Relaxed structures: InP/In0.75Al0.25P on In0.75Al0.25P(001)

Each layer is strained to the substrate's lattice, and an alloy is one quasirandom cell.

A superlattice of the two layers (Al5In43P48), relaxed in r2SCAN:
96
Lattice="8.1742 0 0 0 8.1742 0 0 0 35.3105" pbc="T T T"
In 0.005 4.091 0.815
In 4.083 4.09 0.824
In 0.005 8.169 0.774
In 4.083 8.17 0.811
P 2.041 4.089 2.316
P 6.134 4.09 2.306
P 2.034 8.172 2.297
P 6.141 8.171 2.288
In 2.04 2.039 3.799
In 6.135 2.039 3.792
In 2.04 6.135 3.802
In 6.135 6.135 3.796
P 4.09 2.041 5.287
P 8.173 2.042 5.296
P 4.089 6.133 5.29
P 8.173 6.132 5.298
In 0 0 6.79
In 4.088 0 6.786
In 0 4.087 6.79
In 4.088 4.087 6.785
P 2.045 0 8.281
P 6.13 0 8.283
P 2.044 4.087 8.285
P 6.131 4.087 8.286
In 2.043 2.041 9.779
In 6.132 2.041 9.779
In 2.043 6.134 9.779
In 6.132 6.134 9.78
P 0.001 2.033 11.28
P 4.087 2.039 11.271
P 0 6.142 11.28
P 4.088 6.135 11.272
In 0 0.001 12.799
In 4.088 0 12.773
In 0 4.087 12.758
In 4.088 4.087 12.757
P 2.044 4.087 14.246
P 6.131 4.087 14.248
P 2.059 0 14.289
P 6.116 0.001 14.292
In 2.063 2.064 15.763
In 6.112 2.064 15.768
In 2.063 6.11 15.763
In 6.111 6.11 15.766
P 0.004 2.044 17.234
P 0.002 6.13 17.228
P 4.084 2.154 17.302
P 4.086 6.021 17.296
In 0.003 4.09 18.722
Al 4.084 4.091 18.687
In 0.004 8.171 18.72
In 4.084 8.171 18.666
P 2.169 4.099 20.096
P 6.006 4.091 20.078
P 2.07 8.161 20.185
P 6.105 8.169 20.168
In 2.111 2.062 21.62
In 6.064 2.063 21.612
In 6.067 6.11 21.627
In 2.113 6.11 21.666
P 8.171 2.055 23
P 8.158 6.121 23.046
P 4.091 2.045 23.22
P 4.115 6.129 23.264
Al 4.105 0.02 24.517
In 8.147 0.021 24.505
Al 4.106 4.067 24.51
In 8.147 4.068 24.505
P 2.151 0.001 25.848
P 2.144 4.085 25.821
P 6.012 0.103 25.943
P 6.022 3.983 25.916
In 2.1 2.059 27.327
Al 6.073 2.061 27.323
In 2.105 6.115 27.323
In 6.072 6.116 27.319
P 8.071 2.045 28.623
P 0.001 6.133 28.718
P 4.193 2.145 28.795
P 4.091 6.031 28.892
In 4.107 0.025 30.218
In 8.153 0.027 30.169
Al 4.107 4.066 30.216
In 8.154 4.063 30.169
P 2.135 4.062 31.555
P 6.038 4.081 31.6
P 2.029 0.019 31.654
P 6.145 0.004 31.7
In 2.056 2.068 33.13
In 6.119 2.069 33.147
In 2.058 6.103 33.089
In 6.12 6.103 33.134
P 4.082 2.048 34.643
P 0.006 2.065 34.615
P 0.014 6.108 34.595
P 4.075 6.124 34.624
